Relaxed structures: amorphous SiO2/HfO2 with an oxide layer of 50% Cs and 50% Zr

Each slab has the added oxide between SiO2 below and HfO2 above. Learned potentials melted, quenched and relaxed it. DFT then relaxed only its middle, for up to 12 steps.

A slab (Cs4Hf24O106Si24Zr4), relaxed in r2SCAN:
162
Lattice="10.5 0 0 0 10.5 0 0 0 30" pbc="T T F"
O 4.816 9.271 5.323
O 5.303 1.534 5.45
O 2.946 6.941 5.546
O 7.318 10.379 5.534
O 1.127 8.597 5.637
O 5.71 4.229 5.75
Si 5.718 0.02 5.897
O 1.994 0.681 5.967
O 5.503 6.865 6.031
Si 4.252 7.87 6.039
O 0.053 6.23 6.114
O 7.854 5.862 6.249
Si 1.434 7.113 6.232
O 9.991 10.393 6.24
Si 5.011 2.874 6.332
O 3.381 3.003 6.298
O 0.699 2.908 6.407
Si 8.499 0.38 6.546
O 8.59 2.023 6.524
Si 6.28 5.552 6.538
Si 1.025 9.971 6.466
Si 2.096 2.129 6.723
Si 9.253 5.872 7.082
Si 9.8 2.844 7.254
O 5.594 0.103 7.52
O 3.852 8.416 7.506
O 9.397 4.352 7.62
O 5.571 2.79 7.876
O 1.685 7.072 7.852
O 1.512 9.627 7.996
O 8.112 10.235 7.99
O 6.005 5.307 8.139
O 2.183 1.842 8.327
O 9.069 6.907 8.345
Si 2.499 8.381 8.388
O 10.091 1.973 8.591
Si 6.66 10.375 8.702
Si 5.738 3.947 9.015
Si 0.977 1.837 9.404
O 6.377 8.942 9.397
O 4.367 3.924 9.9
Si 9.013 6.793 9.914
O 2.905 8.286 9.943
O 6.714 0.889 10.008
O 6.985 3.925 10.035
O 1.109 3.157 10.35
O 7.419 6.672 10.294
O 0.856 0.559 10.4
O 9.715 5.466 10.525
O 9.718 8.059 10.624
Si 6.625 8.034 10.709
O 3.252 5.971 11.147
Si 3.948 4.559 11.342
Si 3.516 7.594 11.322
O 5.182 7.717 11.315
O 8.945 1.199 11.407
Si 7.32 1.106 11.53
Si 6.849 4.056 11.642
Si 10.423 0.639 11.745
O 7.676 8.632 11.797
Si 1.26 3.253 11.946
O 6.797 2.532 12.12
O 5.396 4.671 12.141
Si 9.578 5.367 12.135
O 2.863 3.601 12.185
Si 9.256 8.367 12.21
O 8.099 4.722 12.428
O 10.235 9.713 12.468
O 0.774 1.809 12.601
O 0.305 4.397 12.619
O 3.017 8.164 12.677
O 6.797 0.201 12.754
O 9.638 6.84 12.824
Cs 3.601 0.309 13.145
O 8.79 8.819 14.073
Zr 7.594 10.339 14.622
Cs 6.924 3.718 15.141
Cs 5.116 7.509 15.14
O 5.822 0.779 15.22
O 8.804 1.274 15.205
Cs 2.12 5.032 15.259
O 7.969 6.196 15.478
Zr 9.049 7.648 15.771
O 0.493 7.161 16.252
O 7.522 9.113 16.378
O 0.41 9.946 16.549
O 0.653 2.819 16.744
O 3.887 2.766 16.741
Zr 4.863 0.97 16.841
Zr 10.012 1.146 16.76
O 3.933 9.757 16.761
Hf 0.857 8.367 17.776
O 2.685 7.366 18.064
O 9.235 7.835 18.079
O 8.98 0.029 18.289
O 6.004 2.393 18.274
O 9.107 2.508 18.322
O 5.778 7.765 18.333
O 2.304 4.63 18.387
O 5.847 4.938 18.372
O 9.204 5.013 18.421
O 5.798 10.337 18.406
Hf 4.165 3.688 18.498
Hf 0.389 3.772 18.486
Hf 7.534 8.974 18.509
Hf 4.036 8.869 18.648
O 2.175 9.866 18.63
Hf 7.531 3.717 18.897
O 3.847 2.044 19.605
O 0.73 2.115 19.568
O 0.662 7.392 19.693
Hf 2.371 6.202 19.838
Hf 5.801 6.388 19.898
Hf 9.36 6.448 19.854
Hf 2.181 0.74 19.997
Hf 5.826 1.087 19.98
Hf 9.274 1.056 19.954
O 7.605 7.491 20.023
O 4.026 7.414 20.204
O 7.525 2.283 20.321
O 0.523 4.931 20.35
O 4.083 4.874 20.325
O 7.504 10.209 20.345
O 7.504 4.991 20.427
O 4.099 10.164 20.387
O 0.387 10.3 20.485
O 2.278 0.858 22.048
O 5.778 0.863 22.042
O 9.273 0.859 22.044
O 5.78 6.112 22.05
O 2.275 6.108 22.052
O 9.275 6.109 22.053
O 2.278 3.581 22.243
O 5.772 3.586 22.245
O 9.274 3.584 22.244
O 2.275 8.833 22.239
O 5.774 8.837 22.247
O 9.276 8.831 22.243
Hf 0.527 4.698 22.535
Hf 4.025 4.697 22.537
Hf 7.524 4.699 22.538
Hf 0.525 9.947 22.529
Hf 4.024 9.949 22.529
Hf 7.526 9.946 22.53
Hf 2.275 2.112 23.63
Hf 5.774 2.109 23.63
Hf 9.273 2.111 23.628
Hf 2.275 7.364 23.632
Hf 5.775 7.362 23.634
Hf 9.276 7.36 23.634
O 0.518 0.819 24
O 4.033 0.816 24.002
O 7.527 0.816 24.002
O 0.527 6.068 24.008
O 4.031 6.069 24.006
O 7.525 6.066 24.012
O 0.527 3.258 24.055
O 4.023 3.256 24.062
O 7.521 3.256 24.058
O 0.526 8.51 24.056
O 4.021 8.509 24.056
O 7.526 8.506 24.056

A slab (Cs4Hf24O106Si24Zr4), relaxed in r2SCAN:
162
Lattice="10.5 0 0 0 10.5 0 0 0 30" pbc="T T F"
O 3.835 1.949 5.429
O 5.42 7.312 5.428
O 4.566 9.791 5.511
O 7.179 9.641 5.589
O 4.214 4.76 5.676
O 2.009 0.063 5.862
O 0.617 8.298 5.92
O 9.753 10.49 5.921
O 2.869 7.014 5.967
Si 5.799 8.831 5.994
Si 3.579 0.453 6.072
O 0.619 5.64 6.055
Si 4.319 6.324 6.171
O 7.817 1.751 6.278
Si 3.627 3.347 6.275
Si 8.202 0.136 6.401
Si 0.658 9.84 6.417
O 2.006 3.444 6.453
Si 1.352 7.005 6.515
O 9.778 3.491 6.563
Si 0.667 4.243 6.885
Si 8.435 2.931 7.263
O 5.976 8.555 7.587
O 3.978 0.544 7.65
O 4.425 3.103 7.671
O 7.401 4.099 7.786
O 4.625 6.351 7.774
O 0.725 9.852 8.026
O 8.092 10.269 7.996
O 1.272 7.04 8.149
Si 4.677 1.736 8.509
O 0.771 4.534 8.484
O 8.822 2.155 8.63
Si 5.634 7.336 8.6
O 6.238 1.427 8.833
Si 7.788 0.97 9.044
O 6.863 6.361 9.05
Si 7.177 4.74 9.317
Si 1.097 5.916 9.273
Si 1.22 9.883 9.541
O 4.978 8.07 9.877
O 2.421 8.836 9.889
O 1.698 0.854 10.008
O 4.119 2.249 9.976
O 2.515 5.682 9.976
O 5.853 4.198 10.052
O 8.437 4.259 10.321
O 7.788 0.205 10.435
O 0.076 6.447 10.438
O 10.371 9.529 10.383
Si 3.733 8.556 10.808
O 0.236 2.724 10.995
Si 4.79 3.395 10.98
Si 1.369 1.606 11.427
Si 9.257 3.287 11.418
Si 2.907 5.788 11.53
O 3.879 4.543 11.746
O 4.061 9.801 11.748
O 3.546 7.252 11.792
Si 7.797 0.537 12.004
O 8.36 2.059 11.999
Si 0.266 6.762 12.037
Si 10.355 9.669 11.994
O 5.416 2.589 12.204
O 2.674 2.002 12.264
O 0.671 0.484 12.416
O 1.548 5.82 12.469
O 0.596 8.306 12.484
O 8.866 9.906 12.61
O 6.465 0.275 12.826
Zr 4.439 0.975 12.845
O 9.631 4.096 12.754
O 9.393 6.568 12.856
Cs 6.135 7.729 13.273
O 7.259 5.092 13.62
Si 8.86 5.212 13.628
O 4.276 0.859 14.819
Cs 2.19 3.985 15.037
O 9.208 5.237 15.184
O 5.156 5.578 15.447
Cs 7.626 0.35 15.502
Zr 7.064 4.96 15.701
Cs 10.435 7.867 15.898
O 4.924 8.68 16.077
O 7.45 3.114 16.399
Zr 4.087 10.398 16.604
O 7.142 6.642 16.768
O 2.274 9.794 16.801
Zr 4.853 6.838 16.962
O 2.992 6.012 17.171
O 0.182 2.854 17.283
Hf 8.825 2.901 17.828
O 5.633 0.402 18.196
O 3.195 1.129 18.329
O 8.447 0.901 18.406
O 8.727 4.866 18.402
O 5.695 5.244 18.374
O 0.821 8.069 18.648
O 3.415 8.172 18.608
O 8.551 8.211 18.584
O 6.002 8.073 18.663
O 0.69 0.87 18.778
Hf 1.696 2.667 18.761
O 1.116 4.684 18.85
Hf 7.42 6.436 18.865
Hf 2.13 6.473 18.906
Hf 2.04 9.814 18.891
Hf 7.302 9.801 19.013
O 3.567 3.178 19.615
Hf 4.682 1.202 19.894
O 9.021 2.892 19.93
Hf 4.934 4.574 20.132
Hf 9.829 1.02 20.225
Hf 10.015 4.73 20.155
O 3.623 6.23 20.221
Hf 4.683 8.144 20.198
Hf 9.94 8.123 20.19
O 3.548 10 20.303
O 8.83 6.381 20.401
O 5.943 2.797 20.55
O 8.714 9.848 20.505
O 0.905 2.737 20.608
O 6.165 6.373 20.633
O 0.788 9.76 20.645
O 6.054 9.9 20.601
O 0.821 6.436 20.652
O 4.906 1.111 22.278
O 10.161 1.096 22.279
O 4.91 4.601 22.278
O 10.165 4.599 22.281
O 4.908 8.099 22.271
O 10.158 8.104 22.274
O 2.185 1.105 22.478
O 7.434 1.105 22.473
O 2.188 4.603 22.474
O 7.44 4.599 22.468
O 2.185 8.104 22.466
O 7.432 8.101 22.477
Hf 1.072 2.854 22.765
Hf 6.319 2.854 22.763
Hf 6.321 6.348 22.759
Hf 1.072 6.354 22.758
Hf 1.07 9.853 22.76
Hf 6.322 9.853 22.76
Hf 3.656 1.105 23.864
Hf 8.906 1.101 23.861
Hf 3.657 4.604 23.863
Hf 8.905 4.599 23.861
Hf 3.656 8.103 23.854
Hf 8.908 8.1 23.859
O 10.199 2.849 24.235
O 4.95 2.856 24.238
O 4.949 6.354 24.23
O 10.199 6.356 24.227
O 10.199 9.848 24.233
O 4.948 9.855 24.226
O 2.508 2.857 24.295
O 7.758 2.854 24.289
O 7.759 6.346 24.287
O 2.509 6.357 24.285
O 2.509 9.852 24.285
O 7.759 9.854 24.287

A slab (Cs4Hf24O106Si24Zr4), relaxed in r2SCAN:
162
Lattice="10.5 0 0 0 10.5 0 0 0 30" pbc="T T F"
O 3.696 0.195 5.36
O 1.957 2.213 5.398
O 0.95 10.071 5.447
O 6.264 9.827 5.561
O 7.103 7.134 5.734
O 8.821 9.131 5.743
Si 2.177 0.62 5.82
O 6.562 4.452 5.828
O 9.173 5.46 5.824
O 1.336 4.87 5.914
O 0.394 7.495 6.075
Si 5.102 0.3 6.217
O 3.919 3.954 6.173
Si 7.304 8.705 6.189
Si 10.387 9.056 6.231
O 5.554 1.892 6.337
Si 2.313 3.588 6.264
Si 7.601 5.665 6.271
Si 0.138 5.901 6.425
Si 5.445 3.518 6.631
O 2.238 0.575 7.429
O 4.855 10.169 7.701
O 2.057 3.175 7.812
O 6.982 8.707 7.802
O 10.259 9.547 7.774
O 7.612 5.646 7.893
O 0.058 5.784 8.039
O 5.776 3.847 8.221
Si 1.889 1.726 8.496
O 4.657 7.613 8.606
Si 5.565 8.991 8.567
O 0.335 1.472 8.893
Si 6.919 4.729 9.025
O 2.799 5.949 8.97
Si 10.296 10.442 9.102
Si 1.208 5.629 9.303
Si 4.256 6.448 9.652
O 8.834 0.123 9.831
O 2.824 1.448 9.789
O 5.767 5.701 9.78
O 5.798 9.555 10.038
O 1.377 4.202 10.139
O 7.993 4.166 10.064
O 0.729 9.593 10.111
O 0.574 6.605 10.453
O 3.838 7.211 11.018
Cs 8.048 7.412 11.091
O 3.938 4.481 11.187
Si 8.591 0.55 11.404
Si 2.972 1.239 11.402
Si 2.362 4.153 11.46
O 8.604 2.147 11.602
Si 7.811 3.551 11.602
Si 5.636 10.052 11.574
O 4.501 0.723 11.695
Si 0.775 9.673 11.732
O 6.218 3.467 11.783
O 7.148 0.05 11.934
O 2.449 2.642 12.038
O 2.005 0.138 12.088
Si 0.871 6.633 12.083
O 9.82 10.299 12.191
Si 5.097 4.496 12.387
O 1.902 5.411 12.383
O 1.059 8.226 12.368
Si 4.462 7.344 12.541
O 5.396 8.731 12.46
O 5.56 6.062 12.552
O 8.315 4.559 12.73
O 10.095 6.266 12.981
O 0.031 3.653 13.75
O 3.496 7.363 13.749
O 4.603 3.914 13.779
Si 9.55 4.917 13.781
O 2.425 1.915 14.883
Zr 4.251 2.478 15.209
O 9.146 5.343 15.248
O 5.076 0.726 15.302
Zr 0.568 2.395 15.281
Cs 6.184 7.379 15.402
O 10.247 0.631 15.638
Cs 2.311 9.397 15.636
Cs 2.72 5.68 16.261
O 7.535 1.47 16.7
O 0.641 3.328 16.905
O 4.305 3.189 16.989
Zr 5.907 0.275 17.087
Zr 9.018 0.35 17.195
Hf 9.554 5.895 17.231
O 0.445 7.283 17.201
O 7.453 9.436 17.194
O 7.861 6.765 17.328
O 4.697 9.193 17.509
O 5.439 1.412 18.713
O 9.616 4.461 18.653
O 9.531 9.421 18.734
O 9.669 1.51 18.75
O 2.298 1.686 18.918
O 2.308 4.212 18.907
O 2.54 6.934 18.918
Hf 7.767 8.077 18.913
O 2.282 9.451 18.907
Hf 3.924 2.903 19.03
O 5.845 7.24 19.036
Hf 0.594 3.089 19.131
O 9.457 6.925 19.214
Hf 0.715 8.157 19.204
Hf 4.049 8.324 19.215
O 7.335 9.844 19.965
O 4.436 4.552 20.111
Hf 2.304 0.349 20.448
Hf 9.374 0.406 20.444
O 7.483 4.588 20.403
Hf 5.945 0.665 20.55
Hf 9.255 5.428 20.539
Hf 2.418 5.61 20.456
Hf 5.957 5.824 20.535
O 4.268 9.835 20.508
O 0.592 4.445 20.717
O 0.564 9.726 20.706
O 0.574 1.765 20.886
O 4.106 1.885 20.907
O 0.858 7.022 20.906
O 7.66 7.126 20.929
O 7.689 1.649 20.999
O 4.094 7.003 20.98
O 2.391 0.622 22.598
O 5.896 0.622 22.598
O 9.394 0.621 22.599
O 2.398 5.872 22.598
O 5.9 5.872 22.595
O 9.396 5.871 22.597
O 2.399 3.149 22.798
O 9.399 3.15 22.796
O 5.901 3.15 22.795
O 2.398 8.401 22.792
O 5.897 8.4 22.79
O 9.399 8.399 22.792
Hf 0.647 2.038 23.084
Hf 4.151 2.039 23.082
Hf 7.649 2.037 23.084
Hf 0.648 7.288 23.079
Hf 4.147 7.288 23.078
Hf 7.648 7.288 23.077
Hf 2.399 4.623 24.184
Hf 5.901 4.627 24.182
Hf 9.399 4.623 24.184
Hf 2.397 9.875 24.183
Hf 5.896 9.872 24.181
Hf 9.396 9.874 24.182
O 0.645 0.669 24.556
O 4.145 0.67 24.554
O 7.646 0.67 24.559
O 0.648 3.477 24.612
O 4.152 3.48 24.609
O 7.649 3.481 24.609
O 0.649 5.919 24.553
O 4.151 5.92 24.552
O 7.648 5.923 24.555
O 0.647 8.728 24.605
O 4.148 8.728 24.605
O 7.645 8.729 24.602

A slab (Cs4Hf24O106Si24Zr4), relaxed in r2SCAN:
162
Lattice="10.5 0 0 0 10.5 0 0 0 30" pbc="T T F"
O 8.274 3.358 5.295
O 6.327 1.685 5.376
O 5.627 4.313 5.61
O 10.084 5.055 5.704
O 4.597 10.316 5.736
O 1.891 0.118 5.835
Si 6.782 3.162 5.867
O 0.167 2.249 6.009
O 9.786 10.264 6.136
Si 9.652 3.538 6.151
O 1.067 7.062 6.157
O 9.02 7.674 6.176
O 7.184 9.766 6.238
Si 5.993 0.391 6.304
O 3.271 8.268 6.376
Si 0.534 0.724 6.538
O 3.303 5.57 6.451
Si 10.114 6.482 6.514
Si 3.222 9.884 6.456
Si 8.67 9.215 6.667
Si 4.653 4.762 6.876
Si 2.508 6.942 6.868
O 6.888 3.154 7.495
O 4.352 3.371 7.712
O 9.363 3.619 7.734
O 5.704 0.952 7.828
O 5.41 5.811 7.842
O 3.261 10.345 8.008
O 9.987 6.098 8.106
O 0.81 0.624 8.168
Si 5.638 2.513 8.301
O 8.748 9.251 8.288
O 2.224 7.022 8.461
Si 9.175 4.836 8.773
O 6.569 7.898 8.786
O 7.698 5.417 9.037
Si 6.348 6.304 9.042
Si 2.168 0.381 9.058
Si 7.697 8.868 9.418
O 2.535 1.755 9.852
O 5.789 2.705 9.874
O 9.837 4.277 10.126
Si 1.992 6.846 10.052
O 7.174 10.253 10.093
O 2.168 9.797 10.282
O 1.859 5.249 10.351
O 5.638 6.042 10.462
O 8.36 7.989 10.59
O 0.681 7.451 10.843
O 3.283 7.542 10.755
O 4.79 9.783 10.869
Si 0.6 4.536 11.099
Si 3.352 9.096 11.188
Si 2.513 2.216 11.425
Si 6.225 10.277 11.416
Si 5.515 2.756 11.471
O 1.179 3.132 11.65
O 3.93 2.919 11.718
O 6.12 1.304 12.004
Si 5.876 5.724 12.044
O 6.165 4.082 12.151
Si 7.963 7.872 12.159
O 0.008 5.403 12.336
Cs 9.809 0.283 12.356
Si 0.274 7.031 12.411
O 6.975 9.194 12.435
O 2.313 1.036 12.481
O 7.281 6.457 12.481
O 3.243 9.22 12.803
O 9.424 7.85 12.858
O 4.775 6.346 12.982
O 1.452 7.248 13.418
Si 2.56 10.482 13.735
Zr 3.285 7.146 14.211
O 1.232 9.933 14.382
Cs 9.861 2.989 14.77
O 3.469 0.515 14.909
O 8.927 0.293 15.091
O 3.147 5.454 15.063
O 3.715 8.327 15.668
Cs 6.182 10.253 15.678
Cs 6.587 5.046 15.791
O 1.252 3.421 16.538
Zr 2.432 9.903 16.501
Hf 9.681 9.84 16.559
O 4.452 3.175 16.74
Zr 2.925 4.379 16.731
O 8.258 8.365 16.716
O 0.896 8.526 16.696
O 0.881 0.706 16.789
O 3.182 0.743 18.008
O 9.279 0.806 18.142
O 2.971 5.992 18.112
Hf 0.908 2.202 18.171
O 6.201 6.345 18.284
O 9.79 6.345 18.303
O 6.293 1.072 18.391
O 9.724 3.395 18.448
O 2.831 8.731 18.387
O 6.419 3.597 18.47
O 6.103 8.822 18.485
Hf 4.626 2.31 18.626
Hf 0.901 7.624 18.629
Hf 7.971 7.634 18.582
O 9.789 8.856 18.645
O 2.674 3.295 18.655
Hf 4.53 7.483 18.807
Zr 7.97 2.269 18.905
O 1.03 0.849 19.772
Hf 6.308 5.002 19.945
Hf 9.815 4.951 19.89
Hf 2.807 10.217 19.903
Hf 2.716 4.853 20.012
O 1.116 6.128 20.035
Hf 6.221 10.207 19.963
Hf 9.738 10.278 20.017
O 8.033 6.098 20.071
O 4.477 0.867 20.203
O 4.493 6.116 20.235
O 4.576 3.582 20.331
O 7.958 8.864 20.339
O 7.996 0.899 20.375
O 0.965 3.655 20.446
O 4.462 8.82 20.409
O 1.076 8.855 20.378
O 8.052 3.624 20.454
O 2.764 4.754 22.074
O 6.265 4.758 22.075
O 9.756 4.759 22.076
O 2.764 10.003 22.069
O 6.265 10.007 22.071
O 9.755 10.007 22.07
O 2.767 2.228 22.265
O 6.269 2.23 22.27
O 9.767 2.231 22.268
O 2.766 7.477 22.267
O 6.266 7.479 22.271
O 9.765 7.48 22.268
Hf 1.017 3.343 22.556
Hf 4.517 3.343 22.556
Hf 8.016 3.348 22.559
Hf 1.017 8.591 22.552
Hf 4.518 8.592 22.553
Hf 8.016 8.597 22.556
Hf 2.767 0.756 23.652
Hf 6.267 0.757 23.656
Hf 9.765 0.758 23.654
Hf 2.767 6.006 23.657
Hf 6.267 6.008 23.66
Hf 9.765 6.009 23.66
O 1.015 4.713 24.027
O 4.516 4.712 24.03
O 8.014 4.714 24.038
O 1.014 9.962 24.022
O 4.516 9.962 24.024
O 8.015 9.963 24.032
O 1.018 1.903 24.081
O 4.516 1.903 24.082
O 8.018 1.905 24.083
O 1.017 7.155 24.082
O 4.516 7.155 24.084
O 8.018 7.156 24.085

A slab (Cs4Hf24O106Si24Zr4), relaxed in r2SCAN:
162
Lattice="10.5 0 0 0 10.5 0 0 0 30" pbc="T T F"
O 10.432 10.447 5.158
O 2.629 0.649 5.258
O 0.204 5.222 5.256
O 7.85 9.579 5.281
O 0.784 2.546 5.436
O 2.8 4.302 5.375
O 8.093 5.905 5.447
O 5.471 4.987 5.487
O 6.049 7.687 5.64
O 9.876 7.841 5.609
Si 1.084 0.961 5.739
O 5.212 10.276 5.655
Si 1.238 4.073 5.837
Si 9.383 9.387 5.851
O 4.524 2.376 5.971
Si 6.55 6.152 5.954
Si 9.622 6.257 5.956
Si 6.425 9.243 6.039
Si 4.026 0.804 6.127
Si 4.257 4.004 6.07
O 1.032 0.646 7.327
O 1.184 4.244 7.449
O 6.723 6.075 7.548
O 9.28 9.691 7.456
O 4.113 4.438 7.628
O 9.85 6.064 7.575
O 6.734 9.429 7.641
O 3.598 0.367 7.66
Si 2.177 0.593 8.449
Si 8.024 10.09 8.404
O 7.815 1.216 8.495
Si 0.467 5.274 8.469
O 5.628 2.714 8.774
Si 4.797 4.06 9.061
Si 6.49 6.475 9.11
O 1.578 6.23 9.19
O 2.232 1.925 9.296
O 1.847 9.803 9.37
O 5.472 7.674 9.476
Si 6.748 1.858 9.586
O 10.38 4.335 9.684
O 5.831 5.121 9.7
O 10.162 8.239 9.722
O 7.918 6.815 9.888
O 7.967 9.499 9.864
O 3.705 3.779 10.235
O 5.947 0.734 10.427
Si 8.677 8.16 10.375
Si 0.865 9.101 10.418
O 7.557 2.786 10.648
Si 2.851 2.478 10.671
Si 2.02 6.504 10.739
O 3.6 6.634 10.924
Si 4.821 7.781 11.006
Si 0.381 4.042 11.208
O 4.29 9.344 11.228
O 1.581 7.965 11.299
O 3.651 1.376 11.523
O 1.54 2.938 11.501
O 0.314 10.182 11.483
Si 4.923 0.302 11.615
O 1.125 5.449 11.654
O 8.662 0.873 12.025
O 8.828 8.525 11.958
Si 8.305 2.454 12.061
O 9.618 3.489 12.072
O 5.791 7.42 12.168
Si 9.456 10.012 12.398
Cs 7.678 5.784 13.03
O 5.567 0.409 13.093
O 7.416 2.749 13.361
O 9.739 9.912 13.94
Cs 1.139 7.276 14.226
Cs 1.871 1.379 14.286
Zr 6.354 1.552 14.72
Cs 4.805 8.264 14.681
O 4.692 2.58 14.807
O 3.08 5.304 15.002
O 8.578 7.796 15.366
O 8.527 1.378 15.509
Zr 4.502 4.414 15.704
O 8.712 5.066 15.689
Zr 8.893 9.837 15.843
O 6.482 10.351 16.009
O 5.801 5.936 16.086
O 0.359 2.797 16.303
Si 8.925 6.55 16.327
O 6.714 2.997 16.444
Zr 8.883 3.186 16.389
O 0.278 9.81 16.439
O 10.487 6.615 16.762
O 8.014 6.703 17.708
O 4.544 4.334 17.795
O 8.221 9.345 17.806
O 4.843 1.134 17.902
O 2.279 1.153 17.98
Hf 6.029 6.098 18.019
Hf 6.269 10.078 18.038
O 2.453 8.168 18.085
Hf 0.917 2.771 18.182
O 5.615 8.136 18.235
Hf 1.175 9.875 18.189
Hf 5.944 2.774 18.311
O 1.862 4.653 18.282
O 9.499 3.546 18.369
Hf 1.033 6.598 18.457
O 10.374 0.956 18.794
O 7.321 1.313 18.753
O 6.996 4.421 18.931
O 10.484 8.488 19.055
Hf 8.607 7.915 19.33
O 4.526 6.27 19.412
O 9.887 6.114 19.499
Hf 3.533 1.085 19.614
Hf 3.415 4.617 19.712
O 4.793 9.984 19.713
Hf 3.832 8.175 19.755
O 4.517 2.863 19.872
Hf 8.864 0.894 20.023
O 1.955 2.77 20.076
Hf 8.681 4.559 20.072
O 2.185 6.394 20.143
O 2.206 9.917 20.088
O 7.731 9.652 20.29
O 7.537 6.451 20.393
O 8.667 2.627 20.765
O 5.134 8.137 21.508
O 10.449 0.826 21.707
O 10.477 4.62 21.661
O 5.135 4.922 21.685
O 0.064 8.049 21.816
O 2.525 8.106 21.819
O 5.337 1.141 21.877
O 2.603 4.644 21.879
O 2.542 0.988 21.965
Hf 1.702 2.852 22.106
Hf 1.496 6.307 22.125
Hf 6.529 9.801 22.112
O 7.797 4.345 22.169
Hf 1.414 9.803 22.189
Hf 6.738 6.171 22.296
O 7.773 8.197 22.34
O 7.848 0.712 22.764
Hf 4.012 8.079 23.234
Hf 6.65 2.65 23.255
Hf 9.376 4.53 23.352
Hf 4.132 4.78 23.388
Hf 9.434 7.872 23.39
Hf 4.064 0.893 23.486
Hf 9.609 1.193 23.485
O 0.373 2.856 23.632
O 3.289 2.857 23.557
O 0.182 6.282 23.694
O 2.869 6.397 23.723
O 5.361 6.609 23.67
O 5.308 9.616 23.682
O 8.242 6.223 23.813
O 2.758 9.739 23.795
O 10.281 9.767 23.838
O 8.46 2.802 24.194
O 5.821 4.135 24.174
O 5.59 1.583 24.494

A slab (Cs4Hf24O106Si24Zr4), relaxed in r2SCAN:
162
Lattice="10.5 0 0 0 10.5 0 0 0 30" pbc="T T F"
O 8.019 7.15 5.29
O 6.321 9.27 5.395
O 5.318 6.712 5.542
O 8.17 0.663 5.745
O 4.869 4.063 5.683
O 5.598 1.404 5.917
O 0.346 6.641 5.937
Si 6.573 7.713 5.868
O 3.066 2.214 6.095
Si 6.651 0.181 6.182
O 2.818 5.676 6.189
O 0.367 1.914 6.333
Si 4.449 5.534 6.283
Si 9.285 6.987 6.329
Si 4.62 2.615 6.415
O 8.524 3.012 6.514
Si 9.27 1.555 6.61
O 1.88 10.378 6.66
Si 1.857 1.486 6.892
Si 1.638 6.504 6.939
O 9.398 8.479 6.981
O 8.886 5.684 7.211
O 2.342 7.92 7.259
O 6.735 7.722 7.488
Si 8.494 4.187 7.627
O 6.513 10.289 7.78
O 9.37 0.597 7.934
O 4.791 5.529 7.878
Si 1.972 9.331 7.894
O 4.869 2.918 8.017
Si 9.541 9.507 8.237
O 7.057 4.287 8.327
O 1.124 5.967 8.406
O 2.27 1.735 8.48
Si 6.81 8.898 8.598
O 9.59 3.572 8.655
Si 5.484 4.293 8.672
O 0.569 9.319 8.73
O 3.149 9.835 8.886
O 8.33 9.072 9.256
Si 3.115 0.874 9.747
O 5.795 8.412 9.712
Si 1.113 5.858 10.013
Si 9.801 3.641 10.24
O 5.361 4.562 10.246
O 4.703 0.494 10.287
O 3.315 2.431 10.477
O 2.246 4.823 10.49
O 10.163 5.239 10.537
O 0.595 2.793 10.688
O 1.37 7.273 10.793
O 8.479 3.027 10.928
O 2.108 0.404 11.103
Si 2.129 3.291 11.071
Si 5.476 8.067 11.235
O 3.912 7.753 11.455
Cs 9.744 0.195 11.596
Si 5.662 5.139 11.729
O 6.261 6.704 11.678
Si 5.313 0.442 11.752
O 6.455 1.558 12.034
Si 2.404 7.602 12.025
O 5.968 9.413 12.057
Si 7.567 2.79 12.298
O 6.818 4.24 12.429
Si 2.52 0.095 12.635
O 4.371 5.131 12.637
O 2.171 3.315 12.685
O 2.133 9.012 12.781
O 4.098 0.45 12.883
O 2.129 6.538 13.2
Cs 9.344 6.127 13.307
O 8.486 2.396 13.495
O 1.666 0.675 13.918
Zr 2.808 4.76 13.858
Cs 4.477 8.279 15.005
Cs 7.434 0.528 15.111
O 1.155 4.493 15.146
O 4.187 4.583 15.325
O 0.138 9.351 15.282
Si 1.133 0.135 15.377
O 7.525 4.894 15.56
O 0.331 1.334 16.182
O 2.312 10.027 16.38
Hf 5.713 4.58 16.454
O 2.895 2.198 16.568
Hf 1.244 3.269 16.611
O 9.883 6.844 16.636
O 2.377 7.06 16.65
Hf 8.944 5.115 16.81
O 5.894 6.586 16.895
Hf 0.795 8.21 16.896
O 6.301 2.718 17.045
O 9.702 3.298 17.196
Zr 2.855 0.874 18.003
O 1.478 4.631 18.203
O 0.368 9.99 18.201
O 4.755 10.357 18.189
Hf 9.878 1.399 18.316
O 8.005 0.487 18.41
O 4.54 4.971 18.389
O 7.743 5.265 18.378
Hf 2.74 6.263 18.458
Zr 6.1 1.549 18.596
O 1.248 2.06 18.701
Zr 6.021 6.62 18.832
O 4.195 2.18 18.913
O 1.353 7.665 18.917
O 4.173 7.559 19.248
O 6.559 8.422 19.496
O 9.508 2.835 19.756
Hf 4.631 9.388 19.949
O 6.398 2.982 19.981
O 9.424 8.262 20.046
Hf 0.679 9.183 20.045
Hf 8.064 9.649 20.048
Hf 1.006 3.82 20.077
Hf 4.315 3.799 20.133
Hf 8.102 4.243 20.121
O 2.716 10.156 20.082
O 9.809 0.305 20.45
O 2.701 5.41 20.418
O 6.186 0.235 20.507
O 9.815 5.249 20.546
O 6.268 5.497 20.549
O 2.637 2.914 20.717
O 0.975 9.556 22.148
O 4.485 9.557 22.149
O 7.98 9.558 22.149
O 0.98 4.304 22.154
O 4.476 4.306 22.156
O 7.985 4.308 22.156
O 0.984 1.584 22.337
O 4.479 1.585 22.342
O 7.981 1.584 22.342
O 0.981 6.83 22.346
O 4.48 6.832 22.344
O 7.979 6.833 22.345
Hf 2.73 0.466 22.628
Hf 6.23 0.467 22.63
Hf 9.732 0.465 22.629
Hf 2.73 5.713 22.639
Hf 6.229 5.716 22.636
Hf 9.73 5.714 22.639
Hf 0.983 3.048 23.735
Hf 4.479 3.049 23.737
Hf 7.983 3.049 23.735
Hf 0.98 8.3 23.733
Hf 4.481 8.301 23.733
Hf 7.98 8.304 23.734
O 2.726 4.34 24.112
O 6.23 4.343 24.107
O 9.735 4.342 24.113
O 2.728 9.59 24.096
O 6.232 9.596 24.105
O 9.729 9.594 24.104
O 2.73 1.896 24.162
O 6.23 1.902 24.158
O 9.734 1.899 24.155
O 2.732 7.15 24.165
O 6.229 7.153 24.162
O 9.728 7.152 24.162
